Relaxed structures from a DFT study of Al(CH3CH(CH2)CH3)I2 adsorbed on Al-terminated γ-TiAl(110)

They can include metastable forms and reference structures, such as a clean host or a free molecule. Learned potentials proposed many of the starting structures, and made any amorphous part.

A slab (Al49C4H9I2Ti36), relaxed in rev-vdW-DF2 with the first 48 atoms held:
100
Lattice="12.1905 0 0 -4.0635 11.2331 0 0 0 27.5" pbc="T T F"
Al 0 1.404 6
Al 4.064 1.404 6
Al 8.127 1.404 6
Al 0 4.212 6
Al 4.064 4.212 6
Al 8.127 4.212 6
Al 0 7.021 6
Al 4.064 7.021 6
Al 8.127 7.021 6
Al 0 9.829 6
Al 4.064 9.829 6
Al 8.127 9.829 6
Ti 2.032 0 7.404
Ti 6.095 0 7.404
Ti 10.159 0 7.404
Ti 2.032 2.808 7.404
Ti 6.095 2.808 7.404
Ti 10.159 2.808 7.404
Ti -2.032 5.617 7.404
Ti 2.032 5.617 7.404
Ti 6.095 5.617 7.404
Ti -2.032 8.425 7.404
Ti 2.032 8.425 7.404
Ti 6.095 8.425 7.404
Al 0 1.404 8.808
Al 4.064 1.404 8.808
Al 8.127 1.404 8.808
Al 0 4.212 8.808
Al 4.064 4.212 8.808
Al 8.127 4.212 8.808
Al 0 7.021 8.808
Al 4.064 7.021 8.808
Al 8.127 7.021 8.808
Al 0 9.829 8.808
Al 4.064 9.829 8.808
Al 8.127 9.829 8.808
Ti 2.032 0 10.212
Ti 6.095 0 10.212
Ti 10.159 0 10.212
Ti 2.032 2.808 10.212
Ti 6.095 2.808 10.212
Ti 10.159 2.808 10.212
Ti -2.032 5.617 10.212
Ti 2.032 5.617 10.212
Ti 6.095 5.617 10.212
Ti -2.032 8.425 10.212
Ti 2.032 8.425 10.212
Ti 6.095 8.425 10.212
Al -0.002 1.398 11.64
Al 4.06 1.391 11.627
Al 8.13 1.418 11.639
Al 0.001 4.209 11.634
Al 4.056 4.202 11.613
Al 8.128 4.226 11.642
Al 0.001 7.016 11.633
Al 4.058 7.035 11.614
Al 8.137 7.004 11.643
Al -0.003 9.826 11.626
Al 4.067 9.841 11.629
Al 8.127 9.822 11.631
Ti 6.099 0.004 13.037
Ti 2.056 2.791 13.029
Ti 6.056 2.805 13.038
Ti 2.068 5.622 13.003
Ti 6.007 5.615 13.032
Ti 2.033 8.438 13.034
Ti 6.064 8.42 13.024
Ti -2.04 11.207 13.045
Ti 10.162 0.017 13.056
Ti 10.165 2.833 13.066
Ti -1.975 5.611 13.128
Ti -1.995 8.393 13.06
Al 0.11 4.188 14.35
Al 8.037 4.204 14.321
Al 0.021 1.41 14.364
Al 4.053 1.388 14.359
Al 8.111 1.419 14.361
Al 4.039 4.205 14.367
Al 8.054 6.949 14.415
Al 4.041 7.036 14.373
Al 0.002 9.84 14.355
Al 4.07 9.838 14.369
Al 8.123 9.853 14.439
Al 0.132 7.031 14.509
Al -1.975 5.492 15.782
H 9.851 2.597 16.548
I 8.038 8.374 16.84
H 8.319 4.58 17.229
I 0.021 7.022 17.237
H -0.162 3.541 17.359
C 9.419 4.556 17.361
C 9.885 3.099 17.539
C -0.862 3.022 18.037
H -0.527 1.977 18.127
H 7.914 2.327 18.081
H 9.623 5.139 18.277
C 8.946 2.322 18.467
H 9.266 1.273 18.571
H -0.764 3.498 19.027
H 8.929 2.775 19.471

A slab (Al49C4H9I2Ti36), relaxed in rev-vdW-DF2 with the first 48 atoms held:
100
Lattice="12.1905 0 0 -4.0635 11.2331 0 0 0 27.5" pbc="T T F"
Al 0 1.404 6
Al 4.064 1.404 6
Al 8.127 1.404 6
Al 0 4.212 6
Al 4.064 4.212 6
Al 8.127 4.212 6
Al 0 7.021 6
Al 4.064 7.021 6
Al 8.127 7.021 6
Al 0 9.829 6
Al 4.064 9.829 6
Al 8.127 9.829 6
Ti 2.032 0 7.404
Ti 6.095 0 7.404
Ti 10.159 0 7.404
Ti 2.032 2.808 7.404
Ti 6.095 2.808 7.404
Ti 10.159 2.808 7.404
Ti -2.032 5.617 7.404
Ti 2.032 5.617 7.404
Ti 6.095 5.617 7.404
Ti -2.032 8.425 7.404
Ti 2.032 8.425 7.404
Ti 6.095 8.425 7.404
Al 0 1.404 8.808
Al 4.064 1.404 8.808
Al 8.127 1.404 8.808
Al 0 4.212 8.808
Al 4.064 4.212 8.808
Al 8.127 4.212 8.808
Al 0 7.021 8.808
Al 4.064 7.021 8.808
Al 8.127 7.021 8.808
Al 0 9.829 8.808
Al 4.064 9.829 8.808
Al 8.127 9.829 8.808
Ti 2.032 0 10.212
Ti 6.095 0 10.212
Ti 10.159 0 10.212
Ti 2.032 2.808 10.212
Ti 6.095 2.808 10.212
Ti 10.159 2.808 10.212
Ti -2.032 5.617 10.212
Ti 2.032 5.617 10.212
Ti 6.095 5.617 10.212
Ti -2.032 8.425 10.212
Ti 2.032 8.425 10.212
Ti 6.095 8.425 10.212
Al -0.001 1.407 11.634
Al 4.062 1.39 11.643
Al 8.134 1.415 11.613
Al 0.002 4.218 11.64
Al 4.06 4.199 11.639
Al 8.13 4.225 11.627
Al 0 7.028 11.631
Al 4.06 7.009 11.629
Al 8.13 7.023 11.626
Al -0.01 9.845 11.643
Al 4.069 9.815 11.613
Al 8.126 9.834 11.633
Ti 6.183 0.001 13.031
Ti 6.134 2.811 13.038
Ti 10.136 2.826 13.03
Ti -2.023 5.643 13.045
Ti 6.091 5.612 13.038
Ti 2.063 8.43 13.024
Ti 6.093 8.411 13.034
Ti 6.058 11.227 13.003
Ti 1.976 0.005 13.127
Ti 2.026 2.783 13.066
Ti 2.028 5.599 13.056
Ti -2.068 8.456 13.061
Al -0.109 1.427 14.35
Al 4.153 1.412 14.322
Al 8.151 1.411 14.367
Al -0.021 4.206 14.364
Al 4.079 4.197 14.362
Al 8.137 4.229 14.359
Al 0.005 6.998 14.44
Al 4.056 7.011 14.369
Al 8.124 7.009 14.354
Al 4.085 9.814 14.374
Al 0.075 9.9 14.415
Al 7.993 9.818 14.508
Al 1.974 0.111 15.781
H 2.294 3.011 16.552
I 0.098 8.481 16.843
H 3.852 1.054 17.23
I 8.11 9.8 17.233
H 0.123 2.026 17.334
C 2.751 1.056 17.363
C 2.257 2.503 17.54
C 0.806 2.552 18.023
H 4.207 3.309 18.111
H 0.451 3.59 18.117
H 2.558 0.469 18.278
C 3.17 3.293 18.484
H 2.829 4.336 18.588
H 0.706 2.067 19.008
H 3.181 2.837 19.487

A slab (Al49C4H9I2Ti36), relaxed in rev-vdW-DF2 with the first 48 atoms held:
100
Lattice="12.1905 0 0 -4.0635 11.2331 0 0 0 27.5" pbc="T T F"
Al 0 1.404 6
Al 4.064 1.404 6
Al 8.127 1.404 6
Al 0 4.212 6
Al 4.064 4.212 6
Al 8.127 4.212 6
Al 0 7.021 6
Al 4.064 7.021 6
Al 8.127 7.021 6
Al 0 9.829 6
Al 4.064 9.829 6
Al 8.127 9.829 6
Ti 2.032 0 7.404
Ti 6.095 0 7.404
Ti 10.159 0 7.404
Ti 2.032 2.808 7.404
Ti 6.095 2.808 7.404
Ti 10.159 2.808 7.404
Ti -2.032 5.617 7.404
Ti 2.032 5.617 7.404
Ti 6.095 5.617 7.404
Ti -2.032 8.425 7.404
Ti 2.032 8.425 7.404
Ti 6.095 8.425 7.404
Al 0 1.404 8.808
Al 4.064 1.404 8.808
Al 8.127 1.404 8.808
Al 0 4.212 8.808
Al 4.064 4.212 8.808
Al 8.127 4.212 8.808
Al 0 7.021 8.808
Al 4.064 7.021 8.808
Al 8.127 7.021 8.808
Al 0 9.829 8.808
Al 4.064 9.829 8.808
Al 8.127 9.829 8.808
Ti 2.032 0 10.212
Ti 6.095 0 10.212
Ti 10.159 0 10.212
Ti 2.032 2.808 10.212
Ti 6.095 2.808 10.212
Ti 10.159 2.808 10.212
Ti -2.032 5.617 10.212
Ti 2.032 5.617 10.212
Ti 6.095 5.617 10.212
Ti -2.032 8.425 10.212
Ti 2.032 8.425 10.212
Ti 6.095 8.425 10.212
Al -0.002 1.391 11.631
Al 4.066 1.418 11.624
Al 8.129 1.406 11.642
Al -0.003 4.201 11.626
Al 4.068 4.216 11.624
Al 8.126 4.22 11.631
Al 0.004 7.007 11.611
Al 4.065 7.03 11.636
Al 8.117 7.037 11.645
Al 0.005 9.839 11.611
Al 4.064 9.832 11.64
Al 8.125 9.812 11.644
Ti 2.069 0.005 13.028
Ti 6.062 0.017 13.029
Ti 2.03 2.806 13.031
Ti 6.098 2.832 13.044
Ti 10.159 2.787 13.048
Ti -1.997 5.618 13.021
Ti 2.029 5.605 13.026
Ti -1.946 8.423 13.03
Ti 1.986 8.422 13.001
Ti 6.058 5.648 13.065
Ti 6.047 8.432 13.14
Ti 6.099 11.207 13.072
Al 0.022 1.397 14.345
Al 8.227 9.839 14.336
Al 4.066 1.42 14.358
Al 8.108 1.394 14.362
Al -0.005 4.203 14.364
Al 4.059 4.202 14.352
Al 8.132 4.175 14.432
Al 0.023 7.005 14.372
Al 8.204 7.087 14.425
Al 0.014 9.836 14.367
Al 3.943 9.859 14.357
Al 3.923 7.012 14.512
Al 6.009 8.556 15.778
H 8.417 10.095 16.669
H 10.591 0.55 16.805
I 8.274 5.587 16.827
I 3.931 6.915 17.211
C 11.302 0.375 17.629
H -0.087 1.129 17.559
C 6.665 9.149 17.566
C 7.796 10.187 17.601
H 6.979 8.209 18.053
H 5.796 9.507 18.144
H 10.761 0.55 18.575
H -2.972 8.945 18.696
C -3.422 9.947 18.759
H -2.609 10.69 18.76
H 8.237 10.02 19.722

A slab (Al49C4H9I2Ti36), relaxed in rev-vdW-DF2 with the first 48 atoms held:
100
Lattice="12.1905 0 0 -4.0635 11.2331 0 0 0 27.5" pbc="T T F"
Al 0 1.404 6
Al 4.064 1.404 6
Al 8.127 1.404 6
Al 0 4.212 6
Al 4.064 4.212 6
Al 8.127 4.212 6
Al 0 7.021 6
Al 4.064 7.021 6
Al 8.127 7.021 6
Al 0 9.829 6
Al 4.064 9.829 6
Al 8.127 9.829 6
Ti 2.032 0 7.404
Ti 6.095 0 7.404
Ti 10.159 0 7.404
Ti 2.032 2.808 7.404
Ti 6.095 2.808 7.404
Ti 10.159 2.808 7.404
Ti -2.032 5.617 7.404
Ti 2.032 5.617 7.404
Ti 6.095 5.617 7.404
Ti -2.032 8.425 7.404
Ti 2.032 8.425 7.404
Ti 6.095 8.425 7.404
Al 0 1.404 8.808
Al 4.064 1.404 8.808
Al 8.127 1.404 8.808
Al 0 4.212 8.808
Al 4.064 4.212 8.808
Al 8.127 4.212 8.808
Al 0 7.021 8.808
Al 4.064 7.021 8.808
Al 8.127 7.021 8.808
Al 0 9.829 8.808
Al 4.064 9.829 8.808
Al 8.127 9.829 8.808
Ti 2.032 0 10.212
Ti 6.095 0 10.212
Ti 10.159 0 10.212
Ti 2.032 2.808 10.212
Ti 6.095 2.808 10.212
Ti 10.159 2.808 10.212
Ti -2.032 5.617 10.212
Ti 2.032 5.617 10.212
Ti 6.095 5.617 10.212
Ti -2.032 8.425 10.212
Ti 2.032 8.425 10.212
Ti 6.095 8.425 10.212
Al 0.004 1.395 11.638
Al 4.059 1.399 11.637
Al 8.127 1.409 11.618
Al -0.002 4.21 11.634
Al 4.064 4.211 11.636
Al 8.13 4.223 11.628
Al -0.004 7.021 11.629
Al 4.06 7.017 11.636
Al 8.133 7.027 11.629
Al 4.061 9.815 11.625
Al -0.009 9.842 11.651
Al 8.139 9.841 11.653
Ti 2.027 2.799 13.042
Ti 6.124 2.816 13.036
Ti 10.135 2.812 13.032
Ti -2.03 5.633 13.037
Ti 2.024 5.604 13.049
Ti 6.101 5.623 13.042
Ti 2.014 8.423 13.047
Ti 2.077 11.229 13.024
Ti 6.047 11.225 13.025
Ti -2.021 8.448 13.074
Ti 6.103 8.425 13.052
Ti 2.037 0.004 13.167
Al -0.071 1.422 14.335
Al 4.135 1.426 14.332
Al 8.129 1.403 14.371
Al -0.018 4.202 14.356
Al 4.078 4.209 14.357
Al 8.133 4.223 14.361
Al -0.003 7.007 14.363
Al 4.057 7.02 14.365
Al 8.133 7.015 14.353
Al 4.057 9.814 14.382
Al 0.083 9.839 14.542
Al 8.044 9.834 14.517
Al 2.018 0.102 15.926
H 2.195 2.522 16.643
I 0.079 9.637 17.231
I 8.171 9.662 17.23
H -0.549 1.562 17.305
C 2.237 1.595 17.25
H 3.284 1.497 17.594
H -0.003 3.24 17.572
C -0.077 2.24 18.036
C 1.308 1.75 18.462
H -0.761 2.321 18.896
H 1.191 0.765 18.952
H 2.061 3.711 19.046
C 1.913 2.713 19.492
H 2.891 2.353 19.845
H 1.255 2.828 20.368

A slab (Al49C4H9I2Ti36), relaxed in rev-vdW-DF2 with the first 48 atoms held:
100
Lattice="12.1905 0 0 -4.0635 11.2331 0 0 0 27.5" pbc="T T F"
Al 0 1.404 6
Al 4.064 1.404 6
Al 8.127 1.404 6
Al 0 4.212 6
Al 4.064 4.212 6
Al 8.127 4.212 6
Al 0 7.021 6
Al 4.064 7.021 6
Al 8.127 7.021 6
Al 0 9.829 6
Al 4.064 9.829 6
Al 8.127 9.829 6
Ti 2.032 0 7.404
Ti 6.095 0 7.404
Ti 10.159 0 7.404
Ti 2.032 2.808 7.404
Ti 6.095 2.808 7.404
Ti 10.159 2.808 7.404
Ti -2.032 5.617 7.404
Ti 2.032 5.617 7.404
Ti 6.095 5.617 7.404
Ti -2.032 8.425 7.404
Ti 2.032 8.425 7.404
Ti 6.095 8.425 7.404
Al 0 1.404 8.808
Al 4.064 1.404 8.808
Al 8.127 1.404 8.808
Al 0 4.212 8.808
Al 4.064 4.212 8.808
Al 8.127 4.212 8.808
Al 0 7.021 8.808
Al 4.064 7.021 8.808
Al 8.127 7.021 8.808
Al 0 9.829 8.808
Al 4.064 9.829 8.808
Al 8.127 9.829 8.808
Ti 2.032 0 10.212
Ti 6.095 0 10.212
Ti 10.159 0 10.212
Ti 2.032 2.808 10.212
Ti 6.095 2.808 10.212
Ti 10.159 2.808 10.212
Ti -2.032 5.617 10.212
Ti 2.032 5.617 10.212
Ti 6.095 5.617 10.212
Ti -2.032 8.425 10.212
Ti 2.032 8.425 10.212
Ti 6.095 8.425 10.212
Al -0.004 1.404 11.628
Al 4.061 1.401 11.635
Al 8.133 1.41 11.629
Al 4.062 4.198 11.625
Al -0.004 7.012 11.638
Al 4.064 7.025 11.619
Al 8.131 7.014 11.638
Al 0.001 9.828 11.634
Al 4.065 9.839 11.628
Al 8.125 9.826 11.636
Al -0.01 4.224 11.651
Al 8.139 4.226 11.652
Ti 6.1 0.007 13.041
Ti 10.159 0.016 13.039
Ti 2.017 2.805 13.048
Ti 6.106 2.81 13.049
Ti 2.078 5.609 13.025
Ti 6.049 5.611 13.024
Ti -2.029 8.415 13.042
Ti 2.056 8.43 13.032
Ti 6.069 8.429 13.036
Ti -2.037 11.22 13.049
Ti 10.161 2.83 13.073
Ti -2.031 5.619 13.168
Al 0.071 7.039 14.336
Al 8.058 7.04 14.334
Al -0.003 1.389 14.357
Al 4.062 1.404 14.366
Al 8.131 1.398 14.358
Al 4.063 4.197 14.382
Al 4.062 7.02 14.371
Al 0.017 9.825 14.356
Al 4.064 9.838 14.361
Al 8.111 9.818 14.357
Al 0.087 4.215 14.518
Al 8.046 4.223 14.538
Al -2.012 5.706 15.927
H -2.131 8.126 16.658
I -0.048 3.987 17.224
I 8.047 4.044 17.231
H 0.61 7.095 17.259
C -2.175 7.197 17.262
H 0.113 8.786 17.537
H 8.974 7.116 17.629
C 0.171 7.785 18
C -1.217 7.33 18.454
H 0.874 7.847 18.845
H -1.114 6.342 18.942
H -1.91 9.307 19.054
C -1.776 8.306 19.497
H -2.755 7.97 19.87
H -1.097 8.405 20.357

A slab (Al49C4H9I2Ti36), relaxed in rev-vdW-DF2 with the first 48 atoms held:
100
Lattice="12.1905 0 0 -4.0635 11.2331 0 0 0 27.5" pbc="T T F"
Al 0 1.404 6
Al 4.064 1.404 6
Al 8.127 1.404 6
Al 0 4.212 6
Al 4.064 4.212 6
Al 8.127 4.212 6
Al 0 7.021 6
Al 4.064 7.021 6
Al 8.127 7.021 6
Al 0 9.829 6
Al 4.064 9.829 6
Al 8.127 9.829 6
Ti 2.032 0 7.404
Ti 6.095 0 7.404
Ti 10.159 0 7.404
Ti 2.032 2.808 7.404
Ti 6.095 2.808 7.404
Ti 10.159 2.808 7.404
Ti -2.032 5.617 7.404
Ti 2.032 5.617 7.404
Ti 6.095 5.617 7.404
Ti -2.032 8.425 7.404
Ti 2.032 8.425 7.404
Ti 6.095 8.425 7.404
Al 0 1.404 8.808
Al 4.064 1.404 8.808
Al 8.127 1.404 8.808
Al 0 4.212 8.808
Al 4.064 4.212 8.808
Al 8.127 4.212 8.808
Al 0 7.021 8.808
Al 4.064 7.021 8.808
Al 8.127 7.021 8.808
Al 0 9.829 8.808
Al 4.064 9.829 8.808
Al 8.127 9.829 8.808
Ti 2.032 0 10.212
Ti 6.095 0 10.212
Ti 10.159 0 10.212
Ti 2.032 2.808 10.212
Ti 6.095 2.808 10.212
Ti 10.159 2.808 10.212
Ti -2.032 5.617 10.212
Ti 2.032 5.617 10.212
Ti 6.095 5.617 10.212
Ti -2.032 8.425 10.212
Ti 2.032 8.425 10.212
Ti 6.095 8.425 10.212
Al -0.001 1.398 11.64
Al 4.06 1.391 11.627
Al 8.13 1.417 11.639
Al 0.001 4.21 11.633
Al 4.056 4.202 11.613
Al 8.129 4.226 11.643
Al 0.001 7.015 11.633
Al 4.059 7.035 11.614
Al 8.137 7.004 11.643
Al -0.003 9.826 11.626
Al 4.067 9.841 11.629
Al 8.127 9.822 11.63
Ti 6.099 0.004 13.038
Ti 2.056 2.791 13.029
Ti 6.056 2.805 13.038
Ti 2.069 5.622 13.003
Ti 6.008 5.615 13.032
Ti 2.034 8.438 13.034
Ti 6.065 8.42 13.024
Ti -2.04 11.207 13.045
Ti 10.163 0.017 13.056
Ti 10.165 2.833 13.066
Ti -1.975 5.611 13.127
Ti -1.995 8.393 13.061
Al 0.11 4.189 14.349
Al 8.038 4.204 14.322
Al 0.022 1.41 14.363
Al 4.053 1.387 14.359
Al 8.112 1.419 14.361
Al 4.04 4.205 14.367
Al 8.053 6.949 14.416
Al 4.042 7.036 14.374
Al 0.003 9.84 14.354
Al 4.071 9.838 14.369
Al 8.122 9.852 14.439
Al 0.133 7.032 14.508
Al -1.972 5.5 15.781
H 9.926 2.602 16.537
I 8.032 8.369 16.843
H 8.348 4.541 17.234
I 0.015 7.049 17.235
H -0.105 3.597 17.339
C 9.45 4.545 17.362
C 9.954 3.1 17.53
C -0.788 3.058 18.019
H -0.425 2.021 18.102
H 8.008 2.272 18.082
H 9.643 5.129 18.279
C 9.043 2.293 18.46
H 9.392 1.252 18.556
H -0.696 3.532 19.01
H 9.022 2.739 19.468
